Relaxed structures: F-43m AlP(110) on P63/mmc MoSe2(0001)

5 cells of AlP(110) on 12 of MoSe2(0001), with [1-1-1] along [11-20]; the film is strained by +4.9% and +2.8% in the plane and −1.8% along its normal. The learned potential PET-MAD placed the film on the substrate, for up to three pairs of terminations. DFT then relaxed up to 6 Å on each side of the interface, with the rest of the substrate held and the rest of the film rigid, and the same atoms of each slab alone.

The interface (50 Al, 48 Mo, 50 P and 96 Se atoms), relaxed in r2SCAN+rVV10:
244
Lattice="-9.9299 0 0 3.31 -11.466 0 0 0 57.6" pbc="T T F"
Se -4.96 -10.511 7.033
Se -1.65 -10.511 7.033
Se 1.66 -10.511 7.033
Se -6.615 -7.644 7.033
Se -3.305 -7.644 7.033
Se 0.005 -7.644 7.033
Se -8.27 -4.778 7.033
Se -4.96 -4.778 7.033
Se -1.65 -4.778 7.033
Se -6.615 -1.911 7.033
Se -3.305 -1.911 7.033
Se 0.005 -1.911 7.033
Mo -6.617 -9.556 8.688
Mo -3.307 -9.556 8.688
Mo 0.003 -9.556 8.688
Mo -4.962 -6.689 8.688
Mo -1.652 -6.689 8.688
Mo 1.658 -6.689 8.688
Mo -6.617 -3.823 8.688
Mo -3.307 -3.823 8.688
Mo 0.003 -3.823 8.688
Mo -8.272 -0.956 8.688
Mo -4.962 -0.956 8.688
Mo -1.652 -0.956 8.688
Se -4.962 -10.512 10.337
Se -1.653 -10.512 10.337
Se 1.657 -10.512 10.337
Se -6.618 -7.646 10.337
Se -3.308 -7.646 10.337
Se 0.002 -7.646 10.337
Se -8.273 -4.779 10.337
Se -4.962 -4.779 10.337
Se -1.653 -4.779 10.337
Se -6.617 -1.913 10.337
Se -3.307 -1.913 10.337
Se 0.002 -1.913 10.337
Se -6.62 -9.555 13.621
Se -3.31 -9.555 13.621
Se 0 -9.555 13.621
Se -4.965 -6.688 13.621
Se -1.655 -6.688 13.621
Se 1.655 -6.688 13.621
Se -6.62 -3.822 13.621
Se -3.31 -3.822 13.621
Se 0 -3.822 13.621
Se -8.275 -0.956 13.621
Se -4.965 -0.956 13.621
Se -1.655 -0.956 13.621
Mo -4.965 -10.51 15.281
Mo -1.655 -10.51 15.281
Mo 1.655 -10.51 15.281
Mo -6.62 -7.644 15.281
Mo -3.31 -7.644 15.281
Mo 0 -7.644 15.281
Mo -8.275 -4.777 15.281
Mo -4.965 -4.777 15.281
Mo -1.655 -4.777 15.281
Mo -6.62 -1.911 15.281
Mo -3.31 -1.911 15.281
Mo 0 -1.911 15.281
Se -6.62 -9.555 16.94
Se -3.31 -9.555 16.94
Se 0 -9.555 16.94
Se -4.965 -6.688 16.94
Se -1.655 -6.688 16.94
Se 1.655 -6.688 16.94
Se -6.62 -3.822 16.94
Se -3.31 -3.822 16.94
Se 0 -3.822 16.94
Se -8.275 -0.956 16.94
Se -4.965 -0.956 16.94
Se -1.655 -0.956 16.94
Se -4.965 -10.51 20.184
Se -1.655 -10.51 20.184
Se 1.655 -10.51 20.184
Se -6.62 -7.644 20.184
Se -3.31 -7.644 20.184
Se 0 -7.644 20.184
Se -8.275 -4.777 20.184
Se -4.965 -4.777 20.184
Se -1.655 -4.777 20.184
Se -6.62 -1.911 20.184
Se -3.31 -1.911 20.184
Se 0 -1.911 20.184
Mo -6.62 -9.555 21.844
Mo -3.31 -9.555 21.844
Mo 0 -9.555 21.844
Mo -4.965 -6.688 21.844
Mo -1.655 -6.688 21.844
Mo 1.655 -6.688 21.844
Mo -6.62 -3.822 21.844
Mo -3.31 -3.822 21.844
Mo 0 -3.822 21.844
Mo -8.275 -0.956 21.844
Mo -4.965 -0.956 21.844
Mo -1.655 -0.956 21.844
Se -4.965 -10.51 23.503
Se -1.655 -10.51 23.503
Se 1.655 -10.51 23.503
Se -6.62 -7.644 23.503
Se -3.31 -7.644 23.503
Se 0 -7.644 23.503
Se -8.275 -4.777 23.503
Se -4.965 -4.777 23.503
Se -1.655 -4.777 23.503
Se -6.62 -1.911 23.503
Se -3.31 -1.911 23.503
Se 0 -1.911 23.503
Se -6.593 -9.569 26.735
Se 1.673 -6.708 26.735
Se -6.589 -3.837 26.744
Se 0.014 -3.837 26.745
Se -8.245 -0.972 26.738
Se -3.279 -9.568 26.763
Se 0.012 -9.565 26.759
Se -4.921 -6.696 26.754
Se -1.632 -6.7 26.77
Se -3.286 -3.829 26.767
Se -4.93 -0.964 26.769
Se -1.636 -0.971 26.75
Mo -4.945 -10.532 28.4
Mo -1.63 -10.523 28.43
Mo 1.679 -10.516 28.395
Mo -6.588 -7.652 28.384
Mo -3.284 -7.66 28.428
Mo 0.03 -7.658 28.419
Mo -8.255 -4.797 28.389
Mo -4.94 -4.791 28.419
Mo -1.631 -4.784 28.42
Mo -6.596 -1.924 28.402
Mo -3.281 -1.925 28.43
Mo 0.033 -1.923 28.398
Se -6.598 -9.555 30.043
Se 1.701 -6.704 30.043
Se -6.616 -3.838 30.04
Se -1.607 -0.955 30.049
Se -3.305 -9.583 30.069
Se 0.036 -9.568 30.084
Se -4.948 -6.706 30.08
Se -1.625 -6.693 30.08
Se -3.286 -3.837 30.088
Se 0.036 -3.829 30.068
Se -8.248 -0.974 30.064
Se -4.946 -0.975 30.089
P -5.812 -10.742 33.303
P -2.5 -8.444 33.307
P 0.793 -6.14 33.321
P -5.805 -3.869 33.32
P -2.504 -1.577 33.312
Al 1.832 -10.995 33.836
Al -4.786 -8.693 33.832
Al -1.49 -6.395 33.83
Al -8.096 -4.104 33.839
Al -4.789 -1.814 33.818
Al -1.703 -9.538 35.242
Al 1.609 -7.246 35.241
Al -1.704 -2.662 35.249
Al -8.319 -0.364 35.243
P 0.744 -9.506 35.286
P -5.874 -7.209 35.289
Al -5.008 -4.947 35.259
P -2.567 -4.918 35.297
P 0.744 -2.622 35.292
P -5.873 -0.333 35.283
P -5.851 -10.68 37.192
Al 1.62 -10.694 37.209
Al -5.001 -8.403 37.209
P -2.541 -8.387 37.192
Al -1.687 -6.111 37.211
P 0.771 -6.096 37.192
Al -8.311 -3.817 37.211
P -5.853 -3.797 37.2
Al -5 -1.52 37.206
P -2.54 -1.506 37.194
Al -1.692 -9.545 39.097
P 0.759 -9.52 39.097
Al 1.618 -7.252 39.097
P -5.861 -7.227 39.097
Al -5.002 -4.959 39.097
P -2.551 -4.934 39.097
Al -1.692 -2.666 39.097
P 0.759 -2.641 39.097
Al -8.312 -0.373 39.097
P -5.861 -0.347 39.097
P -5.861 -10.667 40.995
Al 1.618 -10.692 40.994
Al -5.002 -8.399 40.994
P -2.551 -8.374 40.995
Al -1.692 -6.106 40.994
P 0.759 -6.081 40.995
Al -8.312 -3.812 40.994
P -5.861 -3.787 40.995
Al -5.002 -1.519 40.994
P -2.551 -1.494 40.995
Al -1.692 -9.545 42.892
P 0.759 -9.52 42.892
Al 1.618 -7.252 42.892
P -5.861 -7.227 42.892
Al -5.002 -4.959 42.892
P -2.551 -4.934 42.892
Al -1.692 -2.666 42.892
P 0.759 -2.641 42.892
Al -8.312 -0.373 42.892
P -5.861 -0.347 42.892
P -5.861 -10.667 44.79
Al 1.618 -10.692 44.789
Al -5.002 -8.399 44.789
P -2.551 -8.374 44.79
Al -1.692 -6.106 44.789
P 0.759 -6.081 44.79
Al -8.312 -3.812 44.789
P -5.861 -3.787 44.79
Al -5.002 -1.519 44.789
P -2.551 -1.494 44.79
Al -1.686 -9.555 46.668
P 0.773 -9.539 46.695
Al 1.624 -7.262 46.668
P -5.847 -7.245 46.695
Al -4.996 -4.969 46.668
P -2.537 -4.952 46.695
P -9.157 -2.659 46.695
Al -1.687 -2.676 46.668
Al -8.306 -0.383 46.668
P -5.847 -0.366 46.695
P -5.866 -10.661 48.586
Al 1.617 -10.698 48.648
Al -5.003 -8.405 48.648
P -2.556 -8.368 48.586
Al -1.693 -6.112 48.648
P 0.754 -6.074 48.586
Al -8.313 -3.818 48.648
P -5.866 -3.781 48.586
Al -5.003 -1.525 48.648
P -2.556 -1.488 48.586
Al -1.456 -9.866 50.021
Al 1.854 -7.573 50.021
Al -4.766 -5.28 50.021
Al -1.456 -2.987 50.021
Al -8.075 -0.694 50.021
P 0.815 -9.598 50.587
P -5.805 -7.305 50.587
P -2.495 -5.012 50.587
P -9.115 -2.719 50.587
P -5.805 -0.425 50.587

The strained slab of F-43m AlP(110) alone (50 Al and 50 P atoms), relaxed in r2SCAN+rVV10:
100
Lattice="-9.9299 0 0 3.31 -11.466 0 0 0 30.72" pbc="T T F"
P -5.806 -10.746 6.716
P -2.498 -8.453 6.716
P 0.813 -6.159 6.715
P -5.807 -3.866 6.716
P -2.495 -1.575 6.718
Al 1.854 -11.014 7.286
Al -4.769 -8.717 7.286
Al -1.458 -6.425 7.284
Al -8.077 -4.131 7.285
Al -4.766 -1.839 7.286
Al -1.693 -9.545 8.656
P 0.752 -9.512 8.717
Al 1.616 -7.251 8.656
P -5.868 -7.218 8.719
Al -5.003 -4.959 8.657
P -2.558 -4.927 8.717
Al -1.693 -2.667 8.658
P 0.752 -2.631 8.716
Al -8.313 -0.372 8.657
P -5.868 -0.339 8.717
P -5.849 -10.681 10.61
Al 1.622 -10.695 10.637
Al -4.998 -8.402 10.638
P -2.54 -8.388 10.608
Al -1.688 -6.11 10.637
P 0.771 -6.093 10.609
Al -8.309 -3.815 10.635
P -5.849 -3.801 10.609
Al -4.998 -1.523 10.636
P -2.54 -1.507 10.609
Al -1.698 -9.543 12.515
P 0.753 -9.518 12.515
Al 1.612 -7.25 12.515
P -5.867 -7.225 12.515
Al -5.008 -4.957 12.515
P -2.557 -4.932 12.515
Al -1.698 -2.664 12.515
P 0.753 -2.639 12.515
Al -8.318 -0.371 12.515
P -5.867 -0.345 12.515
P -5.867 -10.665 14.413
Al 1.612 -10.69 14.412
Al -5.008 -8.397 14.412
P -2.557 -8.372 14.413
Al -1.698 -6.104 14.412
P 0.753 -6.079 14.413
Al -8.318 -3.81 14.412
P -5.867 -3.785 14.413
Al -5.008 -1.517 14.412
P -2.557 -1.492 14.413
Al -1.698 -9.543 16.31
P 0.753 -9.518 16.31
Al 1.612 -7.25 16.31
P -5.867 -7.225 16.31
Al -5.008 -4.957 16.31
P -2.557 -4.932 16.31
Al -1.698 -2.664 16.31
P 0.753 -2.639 16.31
Al -8.318 -0.371 16.31
P -5.867 -0.345 16.31
P -5.867 -10.665 18.208
Al 1.612 -10.69 18.207
Al -5.008 -8.397 18.207
P -2.557 -8.372 18.208
Al -1.698 -6.104 18.207
P 0.753 -6.079 18.208
Al -8.318 -3.81 18.207
P -5.867 -3.785 18.208
Al -5.008 -1.517 18.207
P -2.557 -1.492 18.208
Al -1.693 -9.553 20.086
P 0.766 -9.537 20.113
Al 1.617 -7.26 20.086
P -5.854 -7.243 20.113
Al -5.003 -4.967 20.086
P -2.544 -4.95 20.113
Al -1.693 -2.674 20.086
P 0.766 -2.657 20.113
Al -8.313 -0.381 20.086
P -5.854 -0.364 20.113
P -5.873 -10.659 22.004
P -2.563 -8.366 22.004
P 0.747 -6.072 22.004
P -5.873 -3.779 22.004
P -2.563 -1.486 22.004
Al 1.611 -10.696 22.066
Al -5.009 -8.403 22.066
Al -1.699 -6.11 22.066
Al -8.319 -3.816 22.066
Al -5.009 -1.523 22.066
Al -1.462 -9.864 23.439
Al 1.848 -7.571 23.439
Al -4.772 -5.278 23.439
Al -1.462 -2.985 23.439
Al -8.082 -0.691 23.439
P 0.809 -9.596 24.005
P -5.811 -7.303 24.005
P -2.501 -5.01 24.005
P -9.121 -2.717 24.005
P -5.811 -0.423 24.005
